Relaxed structures from a DFT study of these cases:
- a 2-atom W cluster on α-cristobalite SiO2(101) with 4.9 F per nm²
- a single W adatom on α-cristobalite SiO2(101) with 4.9 F per nm²
- a 3-atom W cluster on α-cristobalite SiO2(101) with 4.9 F per nm²
- a 4-atom W cluster on α-cristobalite SiO2(101) with 4.9 F per nm²
- a 5-atom W cluster on α-cristobalite SiO2(101) with 4.9 F per nm²
- a 6-atom W cluster on α-cristobalite SiO2(101) with 4.9 F per nm²

They can include metastable forms and reference structures, such as a clean host or a free molecule. Learned potentials proposed many of the starting structures, and made any amorphous part.

A slab (F8H8O56Si32W, net moment 6 μB), relaxed in r2SCAN+rVV10 with the first 40 atoms held:
105
Lattice="12.8567 0 0 -2.0524 12.6918 0 0 0 26.7" pbc="T T F"
H 7.08 2.814 2
H 3.353 5.987 2
H -0.375 9.16 2
H 8.755 12.333 2
H 1.73 0.184 2.474
H 10.859 3.357 2.474
H 7.132 6.53 2.474
H 3.405 9.703 2.474
O 5.86 1.102 3.332
O 2.133 4.275 3.332
O 11.262 7.448 3.332
O 7.535 10.621 3.332
Si 6.589 2.542 3.355
Si 2.862 5.715 3.355
Si -0.866 8.888 3.355
Si 8.264 12.061 3.355
Si 2.254 0.294 3.843
O 9.267 0.518 3.774
Si 11.383 3.467 3.843
O 5.539 3.691 3.774
Si 7.656 6.64 3.843
O 1.812 6.864 3.774
Si 3.929 9.813 3.843
O 10.941 10.037 3.774
O 0 2.816 3.898
O 9.129 5.989 3.898
O 5.402 9.162 3.898
O 1.675 12.335 3.898
Si 5.232 0.017 4.345
O 2.383 1.84 4.29
Si 1.505 3.19 4.345
O 11.512 5.013 4.29
Si 10.634 6.363 4.345
O 7.785 8.186 4.29
Si 6.907 9.536 4.345
O 4.058 11.359 4.29
O 7.806 2.578 4.414
O 4.078 5.75 4.414
O 0.351 8.923 4.414
O 9.48 12.096 4.414
Si 9.104 1.719 4.846
Si 5.377 4.892 4.846
Si 1.649 8.065 4.846
Si 10.778 11.238 4.846
O 10.408 2.673 4.866
O 6.68 5.847 4.866
O 2.953 9.02 4.866
O -0.774 12.193 4.866
O 5.26 0.648 5.833
O 1.537 3.821 5.833
O 10.666 6.996 5.832
O 6.939 10.167 5.832
O 8.901 1.128 6.333
O 5.176 4.299 6.332
O 1.448 7.469 6.331
O 10.577 10.642 6.331
Si 4.712 0.374 7.325
O 0.249 2.112 7.325
Si 0.986 3.549 7.324
O 9.38 5.277 7.312
Si 10.114 6.717 7.321
O 5.641 8.46 7.319
Si 6.385 9.894 7.322
O 1.912 11.634 7.325
O 3.673 1.535 7.741
O -0.059 4.705 7.734
O 9.066 7.871 7.734
O 5.34 11.05 7.732
Si 9.518 1.276 7.821
Si 5.791 4.459 7.82
Si 2.06 7.625 7.82
Si -1.667 10.795 7.82
O 10.991 0.621 7.879
O 7.263 3.801 7.882
O 3.531 6.964 7.886
O -0.196 10.135 7.885
O 9.658 2.829 8.243
O 5.936 6.012 8.234
O 2.207 9.18 8.231
O -1.52 12.349 8.234
Si 12.497 0.992 8.308
Si 8.771 4.168 8.309
Si 5.037 7.343 8.308
Si 1.31 10.511 8.309
O 5.931 0.41 8.381
O 2.202 3.591 8.384
O 11.329 6.76 8.383
O 7.601 9.93 8.382
O 8.546 0.488 8.834
Si 3.506 2.743 8.799
O 4.804 3.691 8.835
Si -0.224 5.912 8.796
O 1.078 6.855 8.835
Si 8.904 9.079 8.795
O 10.207 10.022 8.833
Si 5.181 12.252 8.8
F 12.528 1.551 9.777
F 8.821 4.759 9.767
F 5.071 7.905 9.775
F 1.343 11.07 9.778
F 3.294 2.161 10.239
F -0.432 5.323 10.233
F 8.695 8.493 10.232
F 4.971 11.648 10.231
W 6.82 2.388 11.379

A slab (F8H8O56Si32W, net moment 6 μB), relaxed in r2SCAN+rVV10 with the first 40 atoms held:
105
Lattice="12.8567 0 0 -2.0524 12.6918 0 0 0 26.7" pbc="T T F"
H 7.08 2.814 2
H 3.353 5.987 2
H -0.375 9.16 2
H 8.755 12.333 2
H 1.73 0.184 2.474
H 10.859 3.357 2.474
H 7.132 6.53 2.474
H 3.405 9.703 2.474
O 5.86 1.102 3.332
O 2.133 4.275 3.332
O 11.262 7.448 3.332
O 7.535 10.621 3.332
Si 6.589 2.542 3.355
Si 2.862 5.715 3.355
Si -0.866 8.888 3.355
Si 8.264 12.061 3.355
Si 2.254 0.294 3.843
O 9.267 0.518 3.774
Si 11.383 3.467 3.843
O 5.539 3.691 3.774
Si 7.656 6.64 3.843
O 1.812 6.864 3.774
Si 3.929 9.813 3.843
O 10.941 10.037 3.774
O 0 2.816 3.898
O 9.129 5.989 3.898
O 5.402 9.162 3.898
O 1.675 12.335 3.898
Si 5.232 0.017 4.345
O 2.383 1.84 4.29
Si 1.505 3.19 4.345
O 11.512 5.013 4.29
Si 10.634 6.363 4.345
O 7.785 8.186 4.29
Si 6.907 9.536 4.345
O 4.058 11.359 4.29
O 7.806 2.578 4.414
O 4.078 5.75 4.414
O 0.351 8.923 4.414
O 9.48 12.096 4.414
Si 9.105 1.719 4.845
Si 5.376 4.892 4.846
Si 1.649 8.065 4.846
Si 10.778 11.238 4.846
O 10.408 2.675 4.865
O 6.68 5.847 4.866
O 2.953 9.02 4.866
O -0.774 12.192 4.865
O 5.261 0.647 5.833
O 1.536 3.823 5.831
O 10.664 6.996 5.832
O 6.934 10.167 5.833
O 8.911 1.12 6.33
O 5.174 4.298 6.332
O 1.447 7.47 6.331
O 10.576 10.643 6.331
Si 4.707 0.377 7.324
O 0.243 2.117 7.32
Si 0.984 3.553 7.322
O 9.363 5.297 7.321
Si 10.111 6.729 7.323
O 5.645 8.46 7.327
Si 6.383 9.897 7.324
O 1.912 11.634 7.324
O 3.664 1.537 7.732
O -0.062 4.71 7.731
O 9.071 7.891 7.732
O 5.335 11.052 7.734
Si 9.521 1.283 7.819
Si 5.786 4.453 7.821
Si 2.059 7.626 7.82
Si -1.666 10.8 7.819
O 10.992 0.625 7.897
O 7.257 3.793 7.887
O 3.53 6.966 7.885
O -0.197 10.136 7.885
O 9.664 2.844 8.213
O 5.932 6.007 8.234
O 2.205 9.18 8.232
O -1.515 12.355 8.226
Si 12.502 0.997 8.309
Si 8.764 4.172 8.304
Si 5.037 7.34 8.311
Si 1.309 10.512 8.309
O 5.922 0.417 8.385
O 2.199 3.594 8.382
O 11.327 6.765 8.382
O 7.601 9.944 8.382
O 8.529 0.51 8.824
Si 3.501 2.741 8.796
O 4.804 3.682 8.836
Si -0.226 5.914 8.795
O 1.077 6.856 8.836
Si 8.904 9.094 8.797
O 10.206 10.037 8.838
Si 5.174 12.259 8.795
F 12.561 1.558 9.778
F 8.803 4.734 9.773
F 5.068 7.898 9.78
F 1.342 11.071 9.777
F 3.29 2.152 10.232
F -0.438 5.324 10.23
F 8.693 8.504 10.232
F 4.972 11.676 10.234
W 9.643 1.788 11.728

A slab (F8H8O56Si32W, net moment 4 μB), relaxed in r2SCAN+rVV10 with the first 40 atoms held:
105
Lattice="12.8567 0 0 -2.0524 12.6918 0 0 0 26.7" pbc="T T F"
H 7.08 2.814 2
H 3.353 5.987 2
H -0.375 9.16 2
H 8.755 12.333 2
H 1.73 0.184 2.474
H 10.859 3.357 2.474
H 7.132 6.53 2.474
H 3.405 9.703 2.474
O 5.86 1.102 3.332
O 2.133 4.275 3.332
O 11.262 7.448 3.332
O 7.535 10.621 3.332
Si 6.589 2.542 3.355
Si 2.862 5.715 3.355
Si -0.866 8.888 3.355
Si 8.264 12.061 3.355
Si 2.254 0.294 3.843
O 9.267 0.518 3.774
Si 11.383 3.467 3.843
O 5.539 3.691 3.774
Si 7.656 6.64 3.843
O 1.812 6.864 3.774
Si 3.929 9.813 3.843
O 10.941 10.037 3.774
O 0 2.816 3.898
O 9.129 5.989 3.898
O 5.402 9.162 3.898
O 1.675 12.335 3.898
Si 5.232 0.017 4.345
O 2.383 1.84 4.29
Si 1.505 3.19 4.345
O 11.512 5.013 4.29
Si 10.634 6.363 4.345
O 7.785 8.186 4.29
Si 6.907 9.536 4.345
O 4.058 11.359 4.29
O 7.806 2.578 4.414
O 4.078 5.75 4.414
O 0.351 8.923 4.414
O 9.48 12.096 4.414
Si 9.104 1.718 4.848
Si 1.642 8.071 4.836
Si 10.781 11.235 4.846
O 10.41 2.672 4.868
Si 5.377 4.894 4.86
O 6.686 5.842 4.862
O 2.952 9.018 4.871
O -0.774 12.194 4.868
O 5.253 0.611 5.849
O 1.543 3.822 5.833
O 10.68 6.993 5.833
O 6.961 10.171 5.829
O 8.912 1.113 6.333
O 1.325 7.545 6.329
O 10.627 10.613 6.331
O 5.196 4.329 6.36
O 0.39 1.965 7.257
Si 1.054 3.435 7.321
O 9.547 5.178 7.325
Si 10.22 6.644 7.338
O 5.836 8.303 7.277
Si 6.478 9.774 7.32
Si 4.797 0.259 7.355
O 3.592 6.898 7.423
O 2.116 11.451 7.37
Si 2.127 7.47 7.721
O 11.059 0.598 7.81
Si 9.567 1.217 7.809
O -0.05 4.499 7.824
O 9.142 7.731 7.837
O -0.089 10.068 7.847
Si -1.584 10.708 7.81
O 5.395 10.882 7.805
O 3.697 1.325 7.85
O 7.303 3.892 7.881
Si 5.791 4.471 7.866
Si 12.568 0.912 8.269
O 9.636 2.75 8.298
O 2.296 3.48 8.346
Si 8.824 4.138 8.323
O 11.494 6.705 8.332
Si 4.928 7.373 8.309
O 7.73 9.874 8.342
Si 1.406 10.382 8.333
O -1.474 12.249 8.277
O 6.059 0.338 8.355
O 5.791 5.979 8.427
O 2.28 8.99 8.396
O 8.66 0.349 8.819
Si 3.571 2.616 8.82
O 4.897 3.514 8.813
Si -0.129 5.782 8.798
O 1.256 6.607 8.763
Si 8.991 8.998 8.822
O 10.337 9.884 8.824
Si 5.278 12.146 8.796
F 12.582 1.528 9.716
F 8.889 4.728 9.78
F 1.413 10.937 9.809
W 3.931 8.729 10.16
F 3.324 2.116 10.285
F -0.362 5.318 10.275
F 8.745 8.506 10.289
F 5.025 11.619 10.261
F 4.872 8.82 11.776

A slab (F8H8O56Si32W, net moment 6 μB), relaxed in PBEsol with the first 40 atoms held:
105
Lattice="12.8567 0 0 -2.0524 12.6918 0 0 0 26.7" pbc="T T F"
H 7.08 2.814 2
H 3.353 5.987 2
H -0.375 9.16 2
H 8.755 12.333 2
H 1.73 0.184 2.474
H 10.859 3.357 2.474
H 7.132 6.53 2.474
H 3.405 9.703 2.474
O 5.86 1.102 3.332
O 2.133 4.275 3.332
O 11.262 7.448 3.332
O 7.535 10.621 3.332
Si 6.589 2.542 3.355
Si 2.862 5.715 3.355
Si -0.866 8.888 3.355
Si 8.264 12.061 3.355
Si 2.254 0.294 3.843
O 9.267 0.518 3.774
Si 11.383 3.467 3.843
O 5.539 3.691 3.774
Si 7.656 6.64 3.843
O 1.812 6.864 3.774
Si 3.929 9.813 3.843
O 10.941 10.037 3.774
O 0 2.816 3.898
O 9.129 5.989 3.898
O 5.402 9.162 3.898
O 1.675 12.335 3.898
Si 5.232 0.017 4.345
O 2.383 1.84 4.29
Si 1.505 3.19 4.345
O 11.512 5.013 4.29
Si 10.634 6.363 4.345
O 7.785 8.186 4.29
Si 6.907 9.536 4.345
O 4.058 11.359 4.29
O 7.806 2.578 4.414
O 4.078 5.75 4.414
O 0.351 8.923 4.414
O 9.48 12.096 4.414
Si 9.107 1.718 4.859
O 10.415 2.675 4.883
Si 5.38 4.891 4.859
O 6.687 5.849 4.883
Si 1.652 8.064 4.859
O 2.959 9.022 4.883
Si 10.781 11.237 4.858
O -0.768 12.195 4.883
O 5.259 0.641 5.845
O 1.536 3.814 5.845
O 10.665 6.989 5.844
O 6.938 10.16 5.845
O 8.903 1.133 6.357
O 5.178 4.305 6.356
O 1.45 7.474 6.354
O 10.579 10.648 6.354
Si 0.992 3.558 7.349
Si 10.12 6.726 7.347
Si 6.39 9.903 7.348
Si 4.718 0.384 7.35
O 0.247 2.121 7.377
O 9.378 5.287 7.364
O 5.639 8.469 7.371
O 1.91 11.643 7.377
O 5.342 11.069 7.749
O 3.675 1.554 7.758
O -0.057 4.725 7.752
O 9.069 7.89 7.752
O 10.995 0.611 7.914
Si 9.524 1.285 7.852
O 7.267 3.79 7.916
Si 5.798 4.467 7.851
O 3.535 6.953 7.921
Si 2.067 7.634 7.85
O -0.192 10.124 7.92
Si -1.661 10.803 7.851
O 9.68 2.839 8.286
O 5.958 6.022 8.276
O 2.229 9.189 8.274
O -1.498 12.358 8.277
O 5.939 0.439 8.412
Si 12.499 0.995 8.364
O 2.21 3.62 8.415
Si 8.772 4.171 8.366
O 11.337 6.789 8.414
Si 5.039 7.346 8.365
O 7.609 9.958 8.413
Si 1.312 10.515 8.366
Si 3.511 2.755 8.833
Si -0.219 5.924 8.831
Si 8.909 9.091 8.829
Si 5.186 12.265 8.834
O 8.555 0.504 8.883
O 4.813 3.708 8.884
O 1.087 6.871 8.885
O 10.216 10.038 8.882
F 12.519 1.536 9.848
F 8.812 4.744 9.838
F 5.061 7.891 9.847
F 1.334 11.055 9.849
F 3.291 2.168 10.279
F -0.436 5.331 10.274
F 8.691 8.5 10.273
F 4.967 11.655 10.271
W 6.813 2.384 11.435

A slab (F8H8O56Si32W, net moment 6 μB), relaxed in rev-vdW-DF2 with the first 40 atoms held:
105
Lattice="12.8567 0 0 -2.0524 12.6918 0 0 0 26.7" pbc="T T F"
H 7.08 2.814 2
H 3.353 5.987 2
H -0.375 9.16 2
H 8.755 12.333 2
H 1.73 0.184 2.474
H 10.859 3.357 2.474
H 7.132 6.53 2.474
H 3.405 9.703 2.474
O 5.86 1.102 3.332
O 2.133 4.275 3.332
O 11.262 7.448 3.332
O 7.535 10.621 3.332
Si 6.589 2.542 3.355
Si 2.862 5.715 3.355
Si -0.866 8.888 3.355
Si 8.264 12.061 3.355
Si 2.254 0.294 3.843
O 9.267 0.518 3.774
Si 11.383 3.467 3.843
O 5.539 3.691 3.774
Si 7.656 6.64 3.843
O 1.812 6.864 3.774
Si 3.929 9.813 3.843
O 10.941 10.037 3.774
O 0 2.816 3.898
O 9.129 5.989 3.898
O 5.402 9.162 3.898
O 1.675 12.335 3.898
Si 5.232 0.017 4.345
O 2.383 1.84 4.29
Si 1.505 3.19 4.345
O 11.512 5.013 4.29
Si 10.634 6.363 4.345
O 7.785 8.186 4.29
Si 6.907 9.536 4.345
O 4.058 11.359 4.29
O 7.806 2.578 4.414
O 4.078 5.75 4.414
O 0.351 8.923 4.414
O 9.48 12.096 4.414
Si 9.105 1.715 4.865
O 10.416 2.674 4.893
Si 5.378 4.888 4.865
O 6.688 5.848 4.893
Si 1.65 8.061 4.865
O 2.961 9.021 4.893
Si 10.78 11.234 4.865
O -0.766 12.194 4.893
O 5.26 0.655 5.844
O 1.536 3.828 5.844
O 10.666 7.002 5.843
O 6.939 10.174 5.844
O 8.892 1.115 6.359
O 5.167 4.287 6.358
O 1.439 7.457 6.357
O 10.568 10.63 6.357
Si 4.698 0.381 7.342
O 0.239 2.105 7.342
Si 0.972 3.555 7.341
O 9.37 5.271 7.33
Si 10.1 6.723 7.339
O 5.63 8.453 7.337
Si 6.371 9.9 7.34
O 1.902 11.628 7.343
O -0.091 4.713 7.745
O 9.035 7.879 7.745
O 5.308 11.058 7.742
O 3.641 1.543 7.751
O 10.993 0.581 7.912
Si 9.52 1.262 7.856
O 7.265 3.761 7.915
Si 5.793 4.444 7.855
O 3.533 6.924 7.92
Si 2.062 7.61 7.854
O -0.195 10.095 7.919
Si -1.665 10.78 7.855
Si 12.502 0.981 8.347
O 9.687 2.822 8.281
Si 8.775 4.157 8.348
O 5.965 6.005 8.272
Si 5.042 7.332 8.347
O 2.236 9.172 8.269
Si 1.315 10.5 8.348
O -1.491 12.341 8.272
O 5.912 0.434 8.42
O 2.183 3.615 8.423
O 11.31 6.784 8.422
O 7.582 9.953 8.421
Si 3.485 2.743 8.836
Si -0.245 5.912 8.834
Si 8.883 9.079 8.833
Si 5.16 12.253 8.838
O 8.54 0.485 8.886
O 4.798 3.688 8.887
O 1.072 6.852 8.887
O 10.201 10.018 8.885
F 12.529 1.549 9.827
F 8.822 4.756 9.817
F 5.072 7.903 9.825
F 1.345 11.068 9.828
F 3.263 2.143 10.282
F -0.464 5.305 10.277
F 8.664 8.475 10.276
F 4.939 11.629 10.274
W 6.805 2.377 11.426

A slab (F8H8O56Si32W2), relaxed in r2SCAN+rVV10 with the first 40 atoms held:
106
Lattice="12.8567 0 0 -2.0524 12.6918 0 0 0 26.7" pbc="T T F"
H 7.08 2.814 2
H 3.353 5.987 2
H -0.375 9.16 2
H 8.755 12.333 2
H 1.73 0.184 2.474
H 10.859 3.357 2.474
H 7.132 6.53 2.474
H 3.405 9.703 2.474
O 5.86 1.102 3.332
O 2.133 4.275 3.332
O 11.262 7.448 3.332
O 7.535 10.621 3.332
Si 6.589 2.542 3.355
Si 2.862 5.715 3.355
Si -0.866 8.888 3.355
Si 8.264 12.061 3.355
Si 2.254 0.294 3.843
O 9.267 0.518 3.774
Si 11.383 3.467 3.843
O 5.539 3.691 3.774
Si 7.656 6.64 3.843
O 1.812 6.864 3.774
Si 3.929 9.813 3.843
O 10.941 10.037 3.774
O 0 2.816 3.898
O 9.129 5.989 3.898
O 5.402 9.162 3.898
O 1.675 12.335 3.898
Si 5.232 0.017 4.345
O 2.383 1.84 4.29
Si 1.505 3.19 4.345
O 11.512 5.013 4.29
Si 10.634 6.363 4.345
O 7.785 8.186 4.29
Si 6.907 9.536 4.345
O 4.058 11.359 4.29
O 7.806 2.578 4.414
O 4.078 5.75 4.414
O 0.351 8.923 4.414
O 9.48 12.096 4.414
Si 9.101 1.717 4.843
Si 5.377 4.893 4.844
Si 1.65 8.066 4.846
Si 10.776 11.239 4.843
O 10.407 2.672 4.865
O 6.681 5.846 4.864
O 2.954 9.018 4.864
O -0.776 12.191 4.864
O 5.259 0.634 5.836
O 1.534 3.813 5.836
O 10.664 6.995 5.833
O 6.975 10.169 5.821
O 8.885 1.129 6.328
O 5.182 4.319 6.339
O 1.46 7.478 6.337
O 10.553 10.653 6.328
O 0.249 2.111 7.346
Si 0.992 3.545 7.329
O 9.392 5.29 7.338
Si 10.128 6.727 7.327
Si 6.413 9.962 7.314
Si 4.778 0.407 7.362
O 5.655 8.529 7.355
O 1.961 11.676 7.436
O 3.727 1.581 7.737
O -0.06 4.698 7.737
O 5.421 11.166 7.652
Si 9.5 1.279 7.806
Si 5.794 4.497 7.824
Si 2.063 7.643 7.829
O 9.078 7.872 7.755
O -0.174 10.166 7.793
Si -1.651 10.798 7.799
O 10.975 0.62 7.86
O 7.26 3.829 7.902
O 3.548 7.012 7.905
O 9.663 2.835 8.228
O 5.949 6.057 8.223
O -1.534 12.348 8.242
Si 12.477 0.985 8.305
Si 8.776 4.171 8.311
Si 5.056 7.391 8.309
O 2.175 9.185 8.272
Si 1.301 10.532 8.345
O 6.013 0.499 8.384
O 2.207 3.597 8.388
O 11.351 6.772 8.378
O 7.648 9.97 8.36
Si 3.531 2.774 8.798
Si -0.211 5.91 8.791
O 1.101 6.834 8.836
Si 8.928 9.102 8.787
O 10.258 10.002 8.833
O 8.528 0.54 8.865
O 4.805 3.756 8.854
Si 5.067 12.111 8.953
F 3.854 11.054 9.669
F 12.466 1.53 9.783
F 8.824 4.705 9.792
F 5.104 7.928 9.799
F 1.141 11.019 9.831
F 3.327 2.191 10.239
F -0.433 5.329 10.231
F 8.678 8.546 10.236
W 8.417 0.277 11.049
W 5.638 11.003 11.146

A slab (F8H8O56Si32W2), relaxed in r2SCAN+rVV10 with the first 40 atoms held:
106
Lattice="12.8567 0 0 -2.0524 12.6918 0 0 0 26.7" pbc="T T F"
H 7.08 2.814 2
H 3.353 5.987 2
H -0.375 9.16 2
H 8.755 12.333 2
H 1.73 0.184 2.474
H 10.859 3.357 2.474
H 7.132 6.53 2.474
H 3.405 9.703 2.474
O 5.86 1.102 3.332
O 2.133 4.275 3.332
O 11.262 7.448 3.332
O 7.535 10.621 3.332
Si 6.589 2.542 3.355
Si 2.862 5.715 3.355
Si -0.866 8.888 3.355
Si 8.264 12.061 3.355
Si 2.254 0.294 3.843
O 9.267 0.518 3.774
Si 11.383 3.467 3.843
O 5.539 3.691 3.774
Si 7.656 6.64 3.843
O 1.812 6.864 3.774
Si 3.929 9.813 3.843
O 10.941 10.037 3.774
O 0 2.816 3.898
O 9.129 5.989 3.898
O 5.402 9.162 3.898
O 1.675 12.335 3.898
Si 5.232 0.017 4.345
O 2.383 1.84 4.29
Si 1.505 3.19 4.345
O 11.512 5.013 4.29
Si 10.634 6.363 4.345
O 7.785 8.186 4.29
Si 6.907 9.536 4.345
O 4.058 11.359 4.29
O 7.806 2.578 4.414
O 4.078 5.75 4.414
O 0.351 8.923 4.414
O 9.48 12.096 4.414
Si 9.104 1.719 4.846
Si 5.376 4.892 4.846
Si 1.649 8.065 4.846
Si 10.778 11.238 4.845
O 10.408 2.673 4.865
O 6.68 5.847 4.865
O 2.952 9.021 4.865
O -0.774 12.192 4.865
O 5.261 0.646 5.833
O 1.535 3.822 5.832
O 10.665 6.994 5.832
O 6.938 10.167 5.832
O 8.904 1.126 6.332
O 5.176 4.3 6.332
O 1.448 7.473 6.332
O 10.576 10.646 6.331
Si 4.708 0.379 7.322
O 0.241 2.115 7.321
Si 0.978 3.552 7.321
O 9.367 5.289 7.321
Si 10.109 6.724 7.322
O 5.635 8.462 7.318
Si 6.383 9.894 7.322
O 1.913 11.637 7.334
O 3.665 1.539 7.729
O -0.065 4.711 7.728
O 9.067 7.885 7.728
O 5.34 11.057 7.726
Si 9.516 1.285 7.822
Si 5.788 4.458 7.822
Si 2.057 7.625 7.822
Si -1.674 10.802 7.822
O 10.986 0.623 7.89
O 7.257 3.796 7.892
O 3.528 6.966 7.891
O -0.203 10.139 7.89
O 9.658 2.838 8.235
O 5.93 6.012 8.234
O 2.201 9.181 8.236
O -1.522 12.356 8.234
Si 12.493 0.998 8.312
Si 8.765 4.172 8.313
Si 5.035 7.345 8.311
Si 1.304 10.51 8.309
O 5.926 0.423 8.381
O 2.195 3.596 8.381
O 11.324 6.764 8.383
O 7.594 9.934 8.385
O 8.533 0.51 8.835
Si 3.5 2.748 8.786
O 4.802 3.686 8.834
Si -0.23 5.913 8.796
O 1.072 6.855 8.834
Si 8.9 9.085 8.797
O 10.199 10.033 8.834
Si 5.18 12.263 8.787
F 12.534 1.563 9.776
F 8.804 4.738 9.777
F 5.073 7.912 9.774
F 1.336 11.069 9.784
F 3.284 2.146 10.222
F -0.438 5.319 10.229
F 8.694 8.492 10.229
F 4.953 11.668 10.223
W 4.711 0.18 11.943
W 4.776 0.323 14.04

A slab (F8H8O56Si32W2), relaxed in r2SCAN+rVV10 with the first 40 atoms held:
106
Lattice="12.8567 0 0 -2.0524 12.6918 0 0 0 26.7" pbc="T T F"
H 7.08 2.814 2
H 3.353 5.987 2
H -0.375 9.16 2
H 8.755 12.333 2
H 1.73 0.184 2.474
H 10.859 3.357 2.474
H 7.132 6.53 2.474
H 3.405 9.703 2.474
O 5.86 1.102 3.332
O 2.133 4.275 3.332
O 11.262 7.448 3.332
O 7.535 10.621 3.332
Si 6.589 2.542 3.355
Si 2.862 5.715 3.355
Si -0.866 8.888 3.355
Si 8.264 12.061 3.355
Si 2.254 0.294 3.843
O 9.267 0.518 3.774
Si 11.383 3.467 3.843
O 5.539 3.691 3.774
Si 7.656 6.64 3.843
O 1.812 6.864 3.774
Si 3.929 9.813 3.843
O 10.941 10.037 3.774
O 0 2.816 3.898
O 9.129 5.989 3.898
O 5.402 9.162 3.898
O 1.675 12.335 3.898
Si 5.232 0.017 4.345
O 2.383 1.84 4.29
Si 1.505 3.19 4.345
O 11.512 5.013 4.29
Si 10.634 6.363 4.345
O 7.785 8.186 4.29
Si 6.907 9.536 4.345
O 4.058 11.359 4.29
O 7.806 2.578 4.414
O 4.078 5.75 4.414
O 0.351 8.923 4.414
O 9.48 12.096 4.414
Si 5.375 4.893 4.845
Si 1.649 8.067 4.846
Si 10.775 11.241 4.844
Si 9.109 1.712 4.851
O 10.399 2.684 4.861
O 6.68 5.846 4.867
O 2.954 9.022 4.866
O -0.768 12.183 4.863
O 5.284 0.655 5.828
O 1.527 3.821 5.832
O 10.661 7 5.832
O 6.927 10.163 5.835
O 8.963 1.062 6.319
O 5.157 4.317 6.34
O 1.45 7.508 6.346
O 10.548 10.644 6.322
Si 4.699 0.404 7.302
Si 0.917 3.592 7.312
O 9.281 5.354 7.31
Si 10.064 6.764 7.312
O 5.576 8.512 7.34
Si 6.352 9.932 7.321
O 1.857 11.685 7.301
O 0.115 2.209 7.354
O 3.658 1.587 7.668
O -0.049 4.83 7.687
O 9.035 7.949 7.688
O 5.322 11.114 7.704
Si 9.561 1.284 7.816
Si 5.753 4.499 7.833
Si 2.019 7.688 7.848
Si -1.717 10.84 7.811
O 7.207 3.831 7.935
O -0.246 10.143 7.883
O 11.018 0.645 8.018
O 3.48 7.016 7.966
O 9.613 2.872 8.093
O 5.882 6.053 8.243
O -1.506 12.393 8.193
Si 8.739 4.189 8.28
Si 4.999 7.392 8.339
O 2.178 9.252 8.254
Si 1.249 10.558 8.272
O 5.877 0.436 8.401
O 2.158 3.641 8.373
O 11.252 6.792 8.406
O 7.548 9.964 8.402
Si 12.487 1.193 8.571
Si 3.463 2.791 8.715
O 8.503 0.578 8.823
O 4.754 3.727 8.848
Si -0.27 5.979 8.79
Si 8.869 9.126 8.782
O 10.164 10.073 8.836
Si 5.169 12.31 8.779
O 0.999 6.97 8.862
F 11.718 2.472 9.66
F 1.241 11.194 9.737
F 8.84 4.697 9.767
F 5.075 7.947 9.809
W 1.391 0.604 10.137
F 3.283 2.081 10.158
F -0.446 5.359 10.22
F 8.673 8.498 10.206
F 4.965 11.707 10.214
W 12.55 1.26 11.204

A slab (F8H8O56Si32W2), relaxed in r2SCAN+rVV10 with the first 40 atoms held:
106
Lattice="12.8567 0 0 -2.0524 12.6918 0 0 0 26.7" pbc="T T F"
H 7.08 2.814 2
H 3.353 5.987 2
H -0.375 9.16 2
H 8.755 12.333 2
H 1.73 0.184 2.474
H 10.859 3.357 2.474
H 7.132 6.53 2.474
H 3.405 9.703 2.474
O 5.86 1.102 3.332
O 2.133 4.275 3.332
O 11.262 7.448 3.332
O 7.535 10.621 3.332
Si 6.589 2.542 3.355
Si 2.862 5.715 3.355
Si -0.866 8.888 3.355
Si 8.264 12.061 3.355
Si 2.254 0.294 3.843
O 9.267 0.518 3.774
Si 11.383 3.467 3.843
O 5.539 3.691 3.774
Si 7.656 6.64 3.843
O 1.812 6.864 3.774
Si 3.929 9.813 3.843
O 10.941 10.037 3.774
O 0 2.816 3.898
O 9.129 5.989 3.898
O 5.402 9.162 3.898
O 1.675 12.335 3.898
Si 5.232 0.017 4.345
O 2.383 1.84 4.29
Si 1.505 3.19 4.345
O 11.512 5.013 4.29
Si 10.634 6.363 4.345
O 7.785 8.186 4.29
Si 6.907 9.536 4.345
O 4.058 11.359 4.29
O 7.806 2.578 4.414
O 4.078 5.75 4.414
O 0.351 8.923 4.414
O 9.48 12.096 4.414
Si 5.376 4.892 4.846
Si 1.649 8.065 4.845
Si 10.778 11.238 4.845
Si 9.106 1.716 4.851
O 10.407 2.675 4.864
O 6.679 5.848 4.865
O 2.953 9.02 4.866
O -0.774 12.191 4.866
O 5.251 0.644 5.835
O 1.543 3.835 5.826
O 10.661 6.998 5.832
O 6.932 10.162 5.834
O 8.93 1.113 6.337
O 5.173 4.302 6.333
O 1.438 7.473 6.33
O 10.57 10.647 6.33
O 0.197 2.121 7.247
Si 4.662 0.376 7.312
Si 0.95 3.553 7.297
O 9.282 5.329 7.286
Si 10.069 6.739 7.31
O 5.595 8.469 7.312
Si 6.351 9.897 7.314
O 1.86 11.635 7.303
O 3.627 1.545 7.709
O -0.096 4.713 7.698
O 9.054 7.927 7.708
O 5.305 11.067 7.696
Si 9.505 1.312 7.843
Si 5.75 4.465 7.836
Si 2.023 7.631 7.828
Si -1.696 10.815 7.826
O 7.215 3.802 7.944
O 3.491 6.971 7.92
O -0.236 10.137 7.923
O 10.974 0.653 7.967
O 9.639 2.885 8.167
O 5.894 6.021 8.242
O 2.168 9.187 8.239
O -1.53 12.374 8.215
Si 12.502 1.024 8.292
Si 8.732 4.202 8.302
Si 5.003 7.356 8.316
Si 1.277 10.522 8.312
O 5.862 0.403 8.392
O 2.135 3.571 8.391
O 11.268 6.738 8.392
O 7.546 9.939 8.396
O 8.47 0.537 8.813
Si 3.455 2.738 8.787
O 4.741 3.7 8.829
Si -0.27 5.902 8.777
O 1.021 6.86 8.826
Si 8.87 9.11 8.793
O 10.155 10.075 8.839
Si 5.133 12.262 8.763
F -0.149 1.655 9.73
F 8.833 4.79 9.756
F 5.056 7.935 9.776
F 1.342 11.102 9.771
F 3.261 2.13 10.217
F -0.462 5.28 10.206
F 8.674 8.497 10.22
F 4.96 11.66 10.204
W 10.777 2.357 11.619
W 9.244 0.913 11.666
